Relaxed structures from a DFT study of the aqueous equilibrium [Ta(C6H4O2)(OH)3(H2O)] ⇌ [TaO(C6H4O2)(OH)2(H2O)]⁻ + H⁺; ligand, in any protonation state: catecholate

They can include metastable forms and fragments. Learned potentials proposed many of the starting structures.

A dissolved species (6 C, 9 H, 6 O and 1 Ta atoms, singlet), relaxed in B3LYP-D4 in a continuum of water:
22
pbc="F F F"
Ta 1.796 -0.517 -0.937
O 1.078 0.308 0.756
C -0.225 0.667 0.812
C -0.872 1.214 1.917
C -2.237 1.529 1.807
C -2.93 1.295 0.614
C -2.277 0.741 -0.5
C -0.922 0.432 -0.395
O -0.154 -0.096 -1.372
H -0.32 1.39 2.843
H -2.759 1.959 2.665
H -3.992 1.542 0.545
H -2.809 0.553 -1.435
O 2.693 1.067 -1.565
O 3.288 -1.307 0.005
O 1.832 -1.432 -2.631
O 0.797 -2.448 -0.153
H 2.737 1.887 -1.049
H 3.31 -1.913 0.759
H 1.12 -1.685 -3.235
H 1.02 -2.708 0.756
H -0.173 -2.475 -0.208

A dissolved species (6 C, 11 H, 7 O and 1 Ta atoms, singlet), relaxed in B3LYP-D4 in a continuum of water:
25
pbc="F F F"
Ta 1.381 -0.32 -1.797
O -0.793 -1.956 0.862
C -0.807 -0.729 1.44
C -1.72 -0.481 2.473
C -1.77 0.766 3.102
C -0.903 1.789 2.704
C 0.015 1.554 1.676
C 0.075 0.305 1.042
O 0.971 0.086 0.059
H -2.394 -1.288 2.773
H -2.492 0.935 3.905
H -0.937 2.767 3.189
H 0.706 2.333 1.346
O 3.284 -0.533 -1.62
O 1.319 -0.804 -3.659
O 0.759 -2.173 -1.284
O 1.273 1.6 -2.246
O -0.921 -0.095 -2.032
H -0.178 -2.019 0.076
H 3.788 -0.313 -0.822
H 0.605 -0.989 -4.285
H 0.476 -2.783 -1.98
H 0.973 2.244 -1.588
H -1.265 0.798 -1.865
H -1.444 -0.691 -1.47

A dissolved species (6 C, 7 H, 5 O and 1 Ta atoms, singlet), relaxed in B3LYP-D4 in a continuum of water:
19
pbc="F F F"
Ta 1.473 -1.079 1.408
O 1.14 -0.629 -0.509
C 0.044 0.084 -0.858
C -0.315 0.47 -2.146
C -1.497 1.211 -2.31
C -2.289 1.551 -1.207
C -1.923 1.16 0.092
C -0.751 0.425 0.254
O -0.254 -0.029 1.431
H 0.313 0.199 -2.997
H -1.798 1.525 -3.313
H -3.205 2.128 -1.353
H -2.534 1.42 0.959
O 1.554 -2.964 1.081
O 1.228 -1.149 3.3
O 3.222 -0.298 1.401
H 0.572 -0.815 3.929
H 1.416 -3.36 0.206
H 3.605 0.152 0.632

A dissolved species (6 C, 9 H, 6 O and 1 Ta atoms, singlet), relaxed in B3LYP-D4 in a continuum of water:
22
pbc="F F F"
Ta -1.189 1.3 1.035
O -1.308 -0.095 -0.414
C -0.171 -0.56 -0.977
C -0.091 -1.536 -1.968
C 1.179 -1.909 -2.442
C 2.336 -1.315 -1.926
C 2.255 -0.332 -0.924
C 0.997 0.042 -0.456
O 0.75 0.97 0.494
H -1.002 -1.993 -2.361
H 1.258 -2.672 -3.219
H 3.316 -1.617 -2.302
H 3.153 0.137 -0.515
O -1.692 2.778 -0.095
O -2.951 0.858 1.697
O -0.477 2.408 2.441
O -0.675 -0.498 2.38
H -1.133 -0.554 3.235
H -3.302 0.012 2.01
H 0.427 2.54 2.76
H 0.27 -0.624 2.569
H -1.953 2.66 -1.021

A dissolved species (6 C, 11 H, 7 O and 1 Ta atoms, singlet), relaxed in B3LYP-D4 in a continuum of water:
25
pbc="F F F"
Ta -1.867 0.258 -1.037
O -0.065 0.757 -0.5
C 1.116 0.574 0.122
C 2.311 0.647 -0.606
C 3.545 0.466 0.024
C 3.587 0.208 1.399
C 2.401 0.132 2.133
C 1.158 0.309 1.512
O 0.035 0.233 2.271
H 2.249 0.851 -1.678
H 4.467 0.526 -0.559
H 4.545 0.065 1.905
H 2.419 -0.07 3.207
O -1.374 -0.407 -2.799
O -2.347 2.057 -1.536
O -3.636 -0.555 -1.253
O -1.094 -1.857 -0.482
O -2.255 0.268 0.932
H -1.292 -1.317 -3.117
H -3.226 2.279 -1.879
H -4.27 -0.709 -0.539
H -1.405 -2.599 -1.026
H -1.24 -2.119 0.442
H -0.806 0.272 1.735
H -2.955 -0.269 1.328

A dissolved species (6 C, 11 H, 7 O and 1 Ta atoms, singlet), relaxed in B3LYP-D4 in a continuum of water:
25
pbc="F F F"
Ta 1.074 -0.124 -1.937
O -0.04 -0.723 -0.464
C -0.68 -0.662 0.719
C -0.65 -1.762 1.588
C -1.304 -1.718 2.821
C -1.997 -0.561 3.194
C -2.034 0.541 2.335
C -1.385 0.508 1.094
O -1.452 1.603 0.296
H -0.1 -2.652 1.272
H -1.271 -2.584 3.486
H -2.513 -0.512 4.156
H -2.572 1.451 2.612
O 0.369 -1.37 -3.229
O 2.652 -1.139 -1.417
O 2.154 0.889 -3.218
O -0.254 1.383 -2.054
O 1.923 1.247 -0.271
H -0.312 -2.018 -2.993
H 3.399 -0.875 -0.861
H 1.904 1.727 -3.633
H -0.02 2.237 -2.445
H -0.999 1.481 -0.586
H 2.783 1.66 -0.454
H 1.327 1.972 -0.015

A dissolved species (6 C, 11 H, 7 O and 1 Ta atoms, singlet), relaxed in B3LYP-D4 in a continuum of water:
25
pbc="F F F"
Ta -0.206 -1.141 0.884
O 1.149 0.382 0.849
C 1.06 1.338 -0.102
C 1.915 2.429 -0.242
C 1.679 3.334 -1.292
C 0.61 3.141 -2.174
C -0.251 2.039 -2.031
C -0.016 1.143 -0.989
O -0.736 0.043 -0.708
H 2.746 2.569 0.454
H 2.339 4.196 -1.417
H 0.439 3.852 -2.986
H -1.088 1.879 -2.714
O -2.08 -2.011 -0.207
O -1.66 -0.402 1.972
O 0.949 -1.476 2.445
O -0.99 -3.139 1.843
O 0.684 -2.433 -0.284
H -2.587 -0.388 1.692
H -0.281 -3.797 1.946
H -2.101 -1.732 -1.138
H 0.269 -3.021 -0.931
H -2.142 -2.981 -0.2
H -1.349 -3.001 2.736
H 1.648 -0.823 2.594

A dissolved species (6 C, 9 H, 6 O and 1 Ta atoms, singlet), relaxed in B3LYP-D4 in a continuum of water:
22
pbc="F F F"
Ta -0.241 -1.134 -1.772
O 0.681 -1.211 -0.002
C 0.68 -0.251 0.947
C 1.293 -0.376 2.195
C 1.222 0.692 3.1
C 0.548 1.872 2.765
C -0.068 2.006 1.512
C 0.01 0.941 0.626
O -0.533 0.905 -0.64
H 1.815 -1.302 2.447
H 1.699 0.598 4.079
H 0.498 2.697 3.478
H -0.599 2.918 1.228
O 0.199 -2.882 -2.446
O 1.272 -0.289 -2.665
O -1.321 -0.226 -3.149
O -1.93 -1.658 -0.944
H -1.045 1.691 -0.893
H -0.36 -3.648 -2.241
H 1.313 0.362 -3.378
H -2.28 -0.168 -3.033
H -2.851 -1.537 -1.214

A dissolved species with 12 outer waters (6 C, 33 H, 18 O and 1 Ta atoms, singlet), relaxed in B3LYP-D4 in a continuum of water:
58
pbc="F F F"
Ta -0.133 -0.257 -0.903
O 0.045 -1.969 -1.956
C 1.273 -2.392 -2.328
C 1.553 -3.59 -2.981
C 2.89 -3.89 -3.294
C 3.918 -3.003 -2.957
C 3.636 -1.794 -2.299
C 2.311 -1.495 -1.991
O 1.877 -0.376 -1.367
H 0.741 -4.275 -3.236
H 3.124 -4.827 -3.806
H 4.953 -3.25 -3.205
H 4.432 -1.094 -2.033
O -0.742 0.872 -2.266
O -1.875 -0.797 -0.261
O 0.386 1.269 0.269
O 0.569 -1.464 0.851
H 0.018 -1.458 1.684
H -2.114 -1.613 0.261
H 1.121 1.159 0.892
H 1.519 -1.338 1.149
H -0.944 1.844 -2.48
O -2.427 -2.963 1.233
H -2.028 -2.549 2.03
H -1.71 -3.556 0.911
O 0.557 3.938 -0.615
H 0.548 3.001 -0.313
H -0.12 4.374 -0.055
O -1.619 0.79 4.101
H -1.695 1.362 3.292
H -2.506 0.783 4.492
O -1.195 3.377 -2.682
H -0.512 3.694 -2.041
H -2.048 3.527 -2.201
O -3.42 3.738 -1.104
H -3.554 2.845 -0.719
H -2.935 4.229 -0.406
O -1.721 2.245 1.806
H -0.956 1.898 1.287
H -2.505 1.913 1.308
O -0.887 -1.593 3.097
H -1.173 -0.728 3.501
H -0.43 -2.078 3.8
O 3.722 0.972 0.079
H 3.359 1.83 0.347
H 3.048 0.586 -0.534
O -1.686 4.793 0.87
H -1.806 5.488 1.534
H -1.713 3.931 1.361
O 3.062 -1.137 1.689
H 3.383 -0.32 1.23
H 3.074 -0.924 2.634
O -3.666 1.223 0.124
H -4.512 0.872 0.441
H -3.099 0.436 -0.076
O -0.068 -4.209 0.35
H 0.317 -3.312 0.447
H 0.359 -4.739 1.039

A dissolved species with 12 outer waters (6 C, 33 H, 18 O and 1 Ta atoms, singlet), relaxed in B3LYP-D4 in a continuum of water:
58
pbc="F F F"
Ta 0.521 0.643 -0.228
O 0.162 -1.367 -0.512
C 1.225 -2.199 -0.575
C 1.165 -3.587 -0.679
C 2.367 -4.313 -0.717
C 3.6 -3.657 -0.653
C 3.661 -2.256 -0.547
C 2.47 -1.534 -0.508
O 2.372 -0.193 -0.383
H 0.196 -4.09 -0.724
H 2.333 -5.403 -0.797
H 4.528 -4.234 -0.683
H 4.618 -1.732 -0.488
O 0.171 1.158 -2.027
O -1.319 0.894 0.374
O 1.404 2.264 0.316
O 0.738 0.017 1.931
H -0.112 -0.221 2.381
H -1.662 0.519 1.218
H 2.212 2.364 0.896
H 1.403 -0.679 2.168
H -0.608 0.936 -2.633
O -2.368 -2.42 -0.693
H -1.438 -2.094 -0.657
H -2.878 -1.614 -0.936
O 4.642 0.058 2.255
H 3.964 -0.632 2.44
H 5.251 0.023 3.008
O -1.788 -0.416 2.732
H -2.203 -0.096 3.546
H -2.191 -1.305 2.529
O 2.613 -1.815 2.632
H 2.714 -2.54 1.993
H 2.494 -2.241 3.496
O -3.372 0.097 -1.3
H -2.705 0.48 -0.684
H -4.242 0.484 -1.048
O -1.931 0.74 -3.531
H -2.57 0.507 -2.814
H -2.138 1.678 -3.762
O -2.75 -2.803 1.959
H -2.669 -2.7 0.971
H -3.695 -2.94 2.125
O -0.008 4.625 0.105
H -0.873 4.498 0.524
H 0.478 3.781 0.267
O -2.272 3.451 -4.037
H -3.047 3.814 -3.582
H -1.496 3.724 -3.484
O -5.859 1.134 -0.658
H -6.147 0.887 0.235
H -5.873 2.105 -0.655
O 0.01 3.915 -2.604
H 0.181 2.965 -2.426
H -0.075 4.298 -1.701
O 3.553 2.522 1.858
H 3.94 1.627 2.042
H 3.301 2.872 2.726

A dissolved species (6 C, 8 H, 6 O and 1 Ta atoms, charge -1, singlet), relaxed in B3LYP-D4 in a continuum of water:
21
pbc="F F F"
Ta -0.849 0.252 1.823
O -1.38 -0.033 -0.143
C -0.403 -0.077 -1.071
C -0.588 -0.291 -2.437
C 0.536 -0.317 -3.28
C 1.821 -0.131 -2.759
C 2.012 0.085 -1.383
C 0.898 0.111 -0.543
O 0.926 0.314 0.788
H -1.596 -0.436 -2.832
H 0.4 -0.485 -4.351
H 2.688 -0.153 -3.425
H 3.011 0.231 -0.966
O -0.472 -1.668 2.248
O -1.237 2.187 1.717
O -2.704 -0.151 2.328
O 0.125 0.745 3.489
H 0.43 -2.003 2.14
H -1.122 2.834 2.427
H -3.074 -1.044 2.273
H 0.577 0.029 3.958

A dissolved species (6 C, 6 H, 5 O and 1 Ta atoms, charge -1, singlet), relaxed in B3LYP-D4 in a continuum of water:
18
pbc="F F F"
Ta 1.353 -1.783 -1.026
O -0.551 -1.358 -0.363
C -0.753 -0.192 0.287
C -1.961 0.222 0.847
C -2.019 1.468 1.497
C -0.884 2.281 1.578
C 0.334 1.866 1.013
C 0.395 0.631 0.37
O 1.492 0.106 -0.216
H -2.842 -0.421 0.778
H -2.962 1.8 1.94
H -0.94 3.248 2.086
H 1.228 2.493 1.071
O 2.896 -1.276 -2.135
O 2.056 -2.88 0.18
O 0.494 -3.007 -2.303
H 2.871 -0.491 -2.703
H -0.207 -2.705 -2.9

A dissolved species (6 C, 10 H, 7 O and 1 Ta atoms, charge -1, singlet), relaxed in B3LYP-D4 in a continuum of water:
24
pbc="F F F"
Ta -0.902 0.811 1.879
O 0.63 0.285 0.664
C 0.85 -0.369 -0.489
C 1.55 -1.586 -0.499
C 1.817 -2.258 -1.695
C 1.377 -1.716 -2.907
C 0.668 -0.51 -2.913
C 0.393 0.169 -1.72
O -0.282 1.35 -1.784
H 1.89 -1.988 0.459
H 2.367 -3.202 -1.677
H 1.58 -2.229 -3.851
H 0.313 -0.074 -3.851
O -0.482 -0.462 3.353
O -1.913 -0.55 0.862
O -2.498 1.394 2.894
O 0.371 2.091 2.674
O -1.451 2.183 0.446
H -0.643 1.652 -0.901
H -0.971 -1.295 3.415
H -1.543 -1.119 0.173
H -3.117 2.02 2.491
H 1.257 2.29 2.342
H -1.259 3.112 0.636

A dissolved species (6 C, 8 H, 6 O and 1 Ta atoms, charge -1, singlet), relaxed in B3LYP-D4 in a continuum of water:
21
pbc="F F F"
Ta 1.321 -0.451 -1.468
O -0.276 -1.276 -0.471
C -0.827 -0.578 0.543
C -1.921 -0.984 1.307
C -2.387 -0.14 2.33
C -1.764 1.087 2.579
C -0.661 1.499 1.812
C -0.195 0.664 0.796
O 0.853 0.921 -0.011
H -2.4 -1.945 1.102
H -3.245 -0.449 2.933
H -2.135 1.736 3.377
H -0.166 2.456 1.999
O 2.922 0.631 -1.961
O 1.177 -1.898 -2.787
O 0.26 0.648 -2.763
O 2.612 -1.484 -0.383
H 2.775 1.387 -2.547
H 0.443 -1.962 -3.416
H 0.036 1.56 -2.527
H 3.576 -1.422 -0.442
